Relaxed surfaces of PtO22P6Sb2 (R-3)

Miller indices refer to the conventional cell with roughly a = 4.8 Å, c = 57.4 Å. A slab's termination, or an adsorbate's site, needn't be the most stable one. Unless it was free, the lattice is the bulk crystal's, which may come from another functional.

A (0001) slab (22 O, 6 P, 1 Pt and 2 Sb atoms), relaxed in r2SCAN+rVV10 with the first 19 atoms held:
31
Lattice="4.8481 0 0 -2.4241 4.1986 0 0 0 33.2392" pbc="T T F"
O -0.907 1.646 11.529
O 1.452 2.59 11.529
O -0.545 4.162 11.529
P 0 2.799 11.925
O 0 2.799 13.488
P 0 2.799 15.055
O 0.645 1.471 15.444
O -1.472 2.905 15.444
O 0.828 4.021 15.444
Pt 0 0 16.62
O 1.596 0.177 17.796
O 3.897 1.294 17.796
O 1.779 2.728 17.796
P 2.424 1.4 18.185
O 2.424 1.4 19.751
P 2.424 1.4 21.315
O 2.969 0.037 21.711
O 0.972 1.609 21.711
O 3.332 2.553 21.711
O 0 0 7.103
P 0 0 8.543
O 3.416 0.082 9.237
O 0.787 1.199 9.237
O 3.069 2.917 9.237
Sb 2.424 1.4 10.216
Sb 0 2.799 23.023
O -0.645 1.282 24.002
O 1.637 2.999 24.002
O -0.992 4.116 24.002
P 0 0 24.697
O 0 0 26.137

A (0001) slab (44 O, 12 P, 2 Pt and 4 Sb atoms), relaxed in r2SCAN+rVV10 with the first 32 atoms held:
62
Lattice="4.8481 0 0 -2.4241 4.1986 0 0 0 52.3616" pbc="T T F"
Pt 0 0 16.62
O 1.596 0.177 17.796
O 3.897 1.294 17.796
O 1.779 2.728 17.796
P 2.424 1.4 18.185
O 2.424 1.4 19.751
P 2.424 1.4 21.315
O 2.969 0.037 21.711
O 0.972 1.609 21.711
O 3.332 2.553 21.711
Sb 0 2.799 23.026
O -0.665 1.264 23.966
O 1.662 2.991 23.966
O -0.997 4.143 23.966
P 0 0 24.655
O 0 0 26.099
O 0 2.799 26.262
P 0 2.799 27.707
O 0.665 1.536 28.396
O -1.427 2.855 28.396
O 0.762 4.007 28.396
Sb 0 0 29.336
O 1.517 0.246 30.651
O 3.876 1.19 30.651
O 1.879 2.762 30.651
P 2.424 1.4 31.047
O 2.424 1.4 32.611
P 2.424 1.4 34.177
O 3.069 0.072 34.566
O 0.952 1.505 34.566
O 3.252 2.622 34.566
Pt 0 2.799 35.742
O 0 0 7.101
P 0 0 8.541
O 3.416 0.083 9.236
O 0.788 1.199 9.236
O 3.069 2.917 9.236
Sb 2.424 1.4 10.216
O -0.901 1.642 11.525
O 1.452 2.597 11.525
O -0.552 4.158 11.525
P 0 2.799 11.923
O 0 2.799 13.487
P 0 2.799 15.054
O 0.645 1.471 15.443
O -1.472 2.905 15.443
O 0.828 4.021 15.443
O -0.645 1.328 36.918
O 1.596 2.976 36.918
O -0.952 4.093 36.918
P 0 0 37.308
O 0 0 38.874
P 0 0 40.439
O 3.396 0.202 40.837
O 0.901 1.157 40.837
O 2.976 2.84 40.837
Sb 2.424 1.4 42.146
O -0.788 1.6 43.126
O 1.433 2.716 43.126
O -0.645 4.081 43.126
P 0 2.799 43.82
O 0 2.799 45.26
